Relaxed structures from a DFT study of the reaction Ga (adatom) + Si (top layer) → Ga (top layer) + Si (adatom) (an adatom's exchange into the top layer) on clean Si(001)-2×1

They can include metastable forms and reference structures, such as a clean host or a free molecule. Learned potentials proposed many of the starting structures, and made any amorphous part.

A slab (GaH32Si112, net moment 1 μB), relaxed in r2SCAN+rVV10 with the first 64 atoms held:
145
Lattice="15.3748 0 0 0 15.3748 0 0 0 22.5" pbc="T T F"
H 1.922 0.789 6
H 5.766 0.789 6
H 9.609 0.789 6
H 13.453 0.789 6
H 1.922 3.055 6
H 5.766 3.055 6
H 9.609 3.055 6
H 13.453 3.055 6
H 1.922 4.633 6
H 5.766 4.633 6
H 9.609 4.633 6
H 13.453 4.633 6
H 1.922 6.899 6
H 5.766 6.899 6
H 9.609 6.899 6
H 13.453 6.899 6
H 1.922 8.476 6
H 5.766 8.476 6
H 9.609 8.476 6
H 13.453 8.476 6
H 1.922 10.742 6
H 5.766 10.742 6
H 9.609 10.742 6
H 13.453 10.742 6
H 1.922 12.32 6
H 5.766 12.32 6
H 9.609 12.32 6
H 13.453 12.32 6
H 1.922 14.586 6
H 5.766 14.586 6
H 9.609 14.586 6
H 13.453 14.586 6
Si 1.922 1.922 6.968
Si 5.766 1.922 6.968
Si 9.609 1.922 6.968
Si 13.453 1.922 6.968
Si 1.922 5.766 6.968
Si 5.766 5.766 6.968
Si 9.609 5.766 6.968
Si 13.453 5.766 6.968
Si 1.922 9.609 6.968
Si 5.766 9.609 6.968
Si 9.609 9.609 6.968
Si 13.453 9.609 6.968
Si 1.922 13.453 6.968
Si 5.766 13.453 6.968
Si 9.609 13.453 6.968
Si 13.453 13.453 6.968
Si 0 1.922 8.327
Si 3.844 1.922 8.327
Si 7.687 1.922 8.327
Si 11.531 1.922 8.327
Si 0 5.766 8.327
Si 3.844 5.766 8.327
Si 7.687 5.766 8.327
Si 11.531 5.766 8.327
Si 0 9.609 8.327
Si 3.844 9.609 8.327
Si 7.687 9.609 8.327
Si 11.531 9.609 8.327
Si 0 13.453 8.327
Si 3.844 13.453 8.327
Si 7.687 13.453 8.327
Si 11.531 13.453 8.327
Si 3.912 -0.001 9.683
Si 3.868 3.843 9.685
Si 7.641 3.848 9.694
Si 11.551 3.845 9.686
Si 15.316 3.843 9.681
Si 3.903 7.686 9.68
Si 7.653 7.682 9.675
Si 11.577 7.688 9.684
Si 15.358 7.684 9.68
Si 3.86 11.533 9.683
Si 7.621 11.536 9.679
Si 11.545 11.534 9.682
Si 15.318 11.536 9.673
Si 7.68 15.372 9.693
Si 11.59 15.372 9.689
Si 15.356 15.373 9.692
Si 1.957 -0.001 10.942
Si 1.897 3.841 10.937
Si 1.949 7.686 10.94
Si 9.61 7.684 10.935
Si 1.891 11.533 10.938
Si 9.576 11.555 10.936
Si 9.6 3.855 10.968
Si 9.644 15.364 10.966
Si 5.746 3.842 11.144
Si 13.429 3.834 11.138
Si 5.783 7.685 11.141
Si 13.477 7.68 11.125
Si 5.734 11.534 11.139
Si 13.435 11.55 11.12
Si 5.798 15.368 11.144
Si 13.475 15.369 11.152
Si 9.491 9.617 12.21
Si 1.927 1.922 12.268
Si 9.619 1.922 12.278
Si 1.926 5.762 12.264
Si 9.595 5.791 12.294
Si 1.914 9.61 12.263
Si 9.621 13.445 12.308
Si 1.926 13.451 12.27
Si 5.772 1.916 12.549
Si 13.478 5.761 12.54
Si 5.752 9.611 12.539
Si 13.486 9.619 12.494
Si 13.454 1.919 12.559
Si 5.769 5.763 12.553
Si 5.78 13.447 12.558
Si 13.446 13.445 12.57
Si 11.383 9.618 13.574
Si 3.745 1.814 13.803
Si 11.429 1.793 13.821
Si 0.112 2.027 13.804
Si 7.801 1.999 13.799
Si 0.118 5.646 13.805
Si 7.8 5.688 13.806
Si 11.456 5.794 13.799
Si 3.739 5.872 13.801
Si 3.728 9.506 13.796
Si 0.102 9.719 13.804
Si 7.763 9.724 13.788
Si 0.109 13.343 13.803
Si 7.799 13.31 13.834
Si 11.42 13.519 13.841
Si 3.745 13.557 13.805
Si 2.856 3.842 14.537
Si 0.988 7.684 14.529
Si 2.852 11.533 14.543
Si 8.681 15.339 14.539
Si 1 15.371 14.533
Si 10.508 3.799 14.563
Si 8.354 7.721 14.837
Si 10.625 11.505 14.788
Si 10.736 7.756 14.897
Si 8.292 3.837 15.226
Si 3.222 -0.001 15.261
Si 0.632 3.835 15.273
Si 3.208 7.69 15.255
Si 0.622 11.532 15.266
Si 8.247 11.485 15.317
Si 10.899 15.355 15.266
Ga 11.249 9.69 16.383

A slab (GaH32Si112, net moment 1 μB), relaxed in r2SCAN+rVV10 with the first 64 atoms held:
145
Lattice="15.3748 0 0 0 15.3748 0 0 0 22.5" pbc="T T F"
H 1.922 0.789 6
H 5.766 0.789 6
H 9.609 0.789 6
H 13.453 0.789 6
H 1.922 3.055 6
H 5.766 3.055 6
H 9.609 3.055 6
H 13.453 3.055 6
H 1.922 4.633 6
H 5.766 4.633 6
H 9.609 4.633 6
H 13.453 4.633 6
H 1.922 6.899 6
H 5.766 6.899 6
H 9.609 6.899 6
H 13.453 6.899 6
H 1.922 8.476 6
H 5.766 8.476 6
H 9.609 8.476 6
H 13.453 8.476 6
H 1.922 10.742 6
H 5.766 10.742 6
H 9.609 10.742 6
H 13.453 10.742 6
H 1.922 12.32 6
H 5.766 12.32 6
H 9.609 12.32 6
H 13.453 12.32 6
H 1.922 14.586 6
H 5.766 14.586 6
H 9.609 14.586 6
H 13.453 14.586 6
Si 1.922 1.922 6.968
Si 5.766 1.922 6.968
Si 9.609 1.922 6.968
Si 13.453 1.922 6.968
Si 1.922 5.766 6.968
Si 5.766 5.766 6.968
Si 9.609 5.766 6.968
Si 13.453 5.766 6.968
Si 1.922 9.609 6.968
Si 5.766 9.609 6.968
Si 9.609 9.609 6.968
Si 13.453 9.609 6.968
Si 1.922 13.453 6.968
Si 5.766 13.453 6.968
Si 9.609 13.453 6.968
Si 13.453 13.453 6.968
Si 0 1.922 8.327
Si 3.844 1.922 8.327
Si 7.687 1.922 8.327
Si 11.531 1.922 8.327
Si 0 5.766 8.327
Si 3.844 5.766 8.327
Si 7.687 5.766 8.327
Si 11.531 5.766 8.327
Si 0 9.609 8.327
Si 3.844 9.609 8.327
Si 7.687 9.609 8.327
Si 11.531 9.609 8.327
Si 0 13.453 8.327
Si 3.844 13.453 8.327
Si 7.687 13.453 8.327
Si 11.531 13.453 8.327
Si 3.91 0.002 9.686
Si 7.671 0.001 9.692
Si 11.576 0.006 9.701
Si 15.354 -0.001 9.687
Si 3.853 3.834 9.669
Si 7.646 3.844 9.685
Si 11.561 3.84 9.683
Si 15.329 3.836 9.669
Si 3.884 7.699 9.658
Si 7.673 7.689 9.683
Si 11.58 7.689 9.689
Si 15.353 7.691 9.681
Si 3.87 11.531 9.691
Si 7.635 11.526 9.697
Si 11.531 11.524 9.702
Si 15.318 11.536 9.672
Si 1.952 0 10.939
Si 1.898 3.844 10.939
Si 1.946 7.693 10.934
Si 1.893 11.535 10.936
Si 9.62 0.009 10.984
Si 9.605 3.832 10.959
Si 9.631 7.684 10.97
Si 9.57 11.487 11.002
Si 13.477 0 11.147
Si 5.731 3.82 11.098
Si 13.455 3.822 11.115
Si 5.761 7.727 11.085
Si 13.477 7.695 11.133
Si 13.436 11.547 11.121
Si 5.798 0.005 11.151
Si 5.748 11.528 11.157
Si 1.928 1.922 12.266
Si 9.615 1.943 12.327
Si 1.95 5.771 12.258
Si 9.705 5.751 12.274
Si 1.92 9.614 12.261
Si 9.594 13.441 12.293
Si 1.92 13.454 12.266
Si 5.702 5.779 12.402
Si 9.554 9.557 12.368
Si 13.534 5.744 12.491
Si 13.483 9.636 12.519
Si 5.768 1.934 12.56
Si 13.46 1.92 12.556
Si 5.764 9.602 12.566
Si 5.765 13.458 12.56
Si 13.448 13.451 12.556
Si 7.731 5.797 13.545
Si 3.74 1.814 13.801
Si 11.432 1.831 13.816
Si 0.116 2.035 13.803
Si 0.144 5.654 13.785
Si 11.56 5.684 13.756
Si 3.772 5.876 13.786
Si 3.731 9.501 13.793
Si 0.114 9.725 13.799
Si 11.491 9.658 13.801
Si 0.106 13.348 13.804
Si 7.782 13.354 13.833
Si 3.734 13.56 13.804
Si 11.42 13.571 13.819
Si 7.773 2.038 13.868
Si 7.743 9.575 13.912
Si 0.992 0.003 14.537
Si 2.882 3.853 14.528
Si 1.005 7.691 14.52
Si 2.85 11.529 14.537
Si 10.472 11.586 14.53
Si 8.703 0.001 14.578
Ga 10.627 7.639 14.689
Si 10.855 3.81 14.904
Si 8.49 4.009 15.024
Si 8.264 7.551 15.107
Si 10.925 0.009 15.245
Si 3.232 7.683 15.249
Si 3.216 0 15.262
Si 0.656 3.851 15.258
Si 0.627 11.534 15.265
Si 8.271 11.501 15.256
Si 7.028 5.659 15.867
